Relaxed structures from a DFT study of a free-standing (101) film of 5 cation layers cut from tetragonal (P42/nmc) Hf0.5Zr0.5O2; indexed on a 3.6 × 3.6 × 5.2 Å cell, Hf and Zr in alternate planes, with 1 × (3 O replaced by 2 N) on each face per 45 Å² cell

They can include metastable forms, forms that only their symmetry keeps from distorting, and reference structures, such as a clean host or a free molecule. Many lattices were held, and may come from another functional. Learned potentials proposed many of the starting structures, and made any amorphous part.

A film (10 Hf, 4 N, 34 O and 10 Zr atoms), relaxed in r2SCAN+rVV10:
58
Lattice="7.1594 0 0 3.5797 6.2971 0 0 0 27.5" pbc="T T F"
N 7.139 0.412 6.983
O 3.558 1.272 7.06
O 5.274 3.641 7.201
O 9.004 3.64 7.204
Zr 1.661 1.453 7.742
Zr 5.454 1.455 7.738
Hf 3.56 4.751 7.726
Hf 7.14 4.432 7.976
O 7.137 2.494 8.527
O 5.602 5.825 8.555
O 8.679 5.822 8.553
N 3.563 4.406 9.756
O 1.889 1.741 9.944
O 5.217 1.74 9.93
O 7.144 4.431 9.974
Zr 5.306 5.645 10.634
Zr 8.951 5.645 10.63
Hf 7.131 2.5 10.756
Hf 3.557 2.603 10.829
O 7.122 0.383 11.107
O 3.556 0.255 11.378
O 5.382 3.741 11.608
O 8.92 3.76 11.636
O 7.138 2.319 12.801
O 3.605 2.378 12.875
O 5.268 5.926 13.014
O 8.965 5.952 13.096
Hf 3.503 0.428 13.589
Zr 5.341 3.632 13.668
Zr 8.928 3.674 13.715
Hf 7.123 0.491 13.795
O 3.576 4.502 14.323
O 7.108 4.537 14.256
O 1.756 1.732 14.501
O 5.483 1.812 14.639
O 3.55 0.365 15.693
O 7.228 0.307 15.835
O 8.891 3.854 16.043
O 5.375 3.886 16.273
Zr 1.805 1.572 16.535
Zr 5.408 1.679 16.692
Hf 7.149 4.857 16.737
Hf 3.493 4.702 16.799
O 3.489 2.442 17.402
O 8.896 6.018 17.389
O 7.293 2.366 17.484
O 5.542 6.155 17.673
O 7.324 4.615 18.781
N 3.475 4.697 18.826
O 5.377 1.696 18.871
Zr 8.995 6.01 19.437
Hf 7.068 2.715 19.675
Hf 3.716 2.768 19.66
Zr 5.341 5.645 19.726
O 3.504 0.551 20.164
O 7.251 0.624 20.234
O 1.803 2.977 20.295
N 5.412 3.726 20.517

A film (10 Hf, 4 N, 34 O and 10 Zr atoms), relaxed in r2SCAN+rVV10:
58
Lattice="7.1594 0 0 3.5797 6.2971 0 0 0 27.6" pbc="T T F"
N 7.124 0.392 6.977
O 3.627 0.504 7.217
O 2.368 3.243 7.244
O 5.304 3.537 7.255
Zr 1.696 1.351 7.771
Zr 5.533 1.382 7.76
Hf 3.619 4.702 7.836
Hf 6.952 4.705 8.084
O 7.255 2.536 8.534
O 8.9 5.656 8.695
N 5.367 5.714 8.757
O 3.468 4.177 9.837
O 5.302 1.753 9.986
O 1.959 1.678 10.084
O 7.145 4.422 10.129
Hf 7.263 2.411 10.698
Zr 9.009 5.551 10.745
Zr 5.459 5.686 10.797
Hf 3.646 2.505 10.993
O 7.177 0.269 11.146
O 3.683 0.281 11.472
O 8.986 3.695 11.715
O 5.166 3.839 11.775
O 7.062 2.301 12.784
O 3.519 2.31 13.046
O 9.073 5.884 13.142
O 5.391 6.014 13.231
Hf 3.711 0.382 13.749
Zr 5.406 3.646 13.805
Zr 9.014 3.644 13.773
Hf 7.208 0.529 13.888
O 7.217 4.518 14.34
O 3.6 4.487 14.452
O 5.413 1.71 14.63
O 1.523 1.886 14.766
O 3.541 0.375 15.815
O 7.105 0.293 15.946
O 5.426 3.876 16.13
O 8.959 3.906 16.392
Zr 5.37 1.579 16.673
Zr 1.767 1.651 16.804
Hf 3.67 4.71 16.868
Hf 7.16 4.828 16.863
O 3.69 2.45 17.514
O 5.406 5.996 17.549
O 7.018 2.425 17.559
O 8.804 6.162 17.78
O 1.754 1.74 18.936
O 7.031 4.633 18.887
O 3.637 4.656 18.875
Zr 5.423 6.073 19.628
Hf 3.417 2.715 19.817
Hf 7.244 2.732 19.793
Zr 8.859 5.7 19.865
O 7.041 0.617 20.269
N 3.599 0.587 20.358
O 5.342 3.121 20.354
N 8.898 3.734 20.623

A film (10 Hf, 4 N, 34 O and 10 Zr atoms), relaxed in r2SCAN+rVV10:
58
Lattice="7.1594 0 0 3.5797 6.2971 0 0 0 27.4" pbc="T T F"
N 3.518 0.268 6.976
O 7.127 1.079 7.026
O 8.825 3.491 7.123
O 5.41 3.551 7.124
Hf 7.131 4.6 7.623
Zr 1.857 1.334 7.716
Zr 5.252 1.309 7.738
Hf 3.537 4.332 7.952
O 3.568 2.405 8.437
O 9.095 5.608 8.512
O 5.051 5.708 8.58
O 6.972 4.14 9.578
N 5.532 1.558 9.905
O 1.685 1.738 9.878
O 3.516 4.302 10.001
Hf 3.709 2.291 10.604
Zr 5.392 5.493 10.609
Zr 9.092 5.735 10.628
Hf 7.173 2.464 10.839
O 3.562 0.151 10.935
O 0.152 0.212 11.378
O 5.377 3.659 11.62
O 8.61 3.91 11.625
O 3.279 2.168 12.603
O 7.125 2.302 12.934
O 8.956 6.119 12.978
O 5.514 5.869 13.101
Zr 8.995 3.559 13.566
Hf 7.265 0.355 13.66
Zr 5.536 3.725 13.706
Hf 3.646 0.513 13.781
O 3.599 4.455 14.049
O 7.318 4.551 14.372
O 5.096 1.906 14.56
O 1.801 1.736 14.653
O 6.927 0.218 15.663
O 3.633 0.363 15.868
O 5.428 4.013 15.987
O 9.002 3.915 16.268
Zr 5.403 1.618 16.548
Zr 2.005 1.77 16.724
Hf 7.185 4.785 16.714
Hf 3.658 4.766 16.839
O 7.099 2.483 17.439
O 5.303 6.082 17.424
N 3.781 2.554 17.502
O 9 6.124 17.732
O 6.978 4.725 18.785
O 1.81 1.722 18.919
O 3.775 4.76 18.913
Zr 5.375 6.089 19.451
Hf 3.514 2.771 19.634
Hf 7.28 2.788 19.616
Zr 8.967 5.757 19.751
O 3.686 0.626 20.221
O 7.085 0.666 20.221
O 5.403 3.038 20.296
N 8.94 3.812 20.424

A film (10 Hf, 4 N, 34 O and 10 Zr atoms), relaxed in r2SCAN+rVV10:
58
Lattice="7.1594 0 0 3.5797 6.2971 0 0 0 27.5" pbc="T T F"
O 3.405 0.222 6.981
O 7.105 1.193 7.049
O 8.78 3.408 7.135
O 5.382 3.624 7.139
Hf 7.154 4.564 7.689
Zr 5.269 1.246 7.833
Zr 1.783 1.336 7.795
Hf 3.511 4.303 7.99
O 3.554 2.328 8.42
N 9.024 5.587 8.477
O 5.006 5.736 8.634
O 6.868 4.057 9.593
N 5.515 1.556 9.936
O 1.634 1.809 9.869
O 3.526 4.244 10.032
Hf 3.668 2.248 10.634
Zr 9.061 5.714 10.557
Zr 5.357 5.424 10.664
O 3.512 0.125 10.841
Hf 7.142 2.434 10.907
O 0.138 0.202 11.388
O 8.558 3.913 11.638
O 5.363 3.61 11.698
O 3.207 2.102 12.607
O 7.135 2.283 13.014
O 8.913 6.131 13.028
O 5.508 5.865 13.137
Zr 8.978 3.555 13.566
Hf 7.218 0.311 13.671
Zr 5.549 3.739 13.775
Hf 3.62 0.511 13.887
O 3.585 4.437 14.045
O 7.328 4.558 14.423
O 5.046 1.934 14.606
O 1.864 1.774 14.75
O 6.904 0.216 15.672
O 3.656 0.367 15.993
O 5.411 4.038 16.055
O 9.001 3.947 16.428
Zr 5.417 1.644 16.584
Zr 2.038 1.808 16.804
Hf 3.644 4.82 16.939
Hf 7.155 4.779 16.85
O 7.1 2.487 17.513
O 5.239 6.141 17.496
N 3.826 2.574 17.603
O 9.145 6.232 17.824
N 7.057 4.806 18.915
O 1.843 1.772 19.035
O 3.757 4.772 19.035
Zr 5.437 6.083 19.509
Hf 7.27 2.83 19.64
Hf 3.578 2.775 19.691
Zr 8.944 5.806 19.777
O 3.759 0.726 20.345
O 7.034 0.717 20.273
O 5.429 3.059 20.393
O 8.99 3.808 20.519
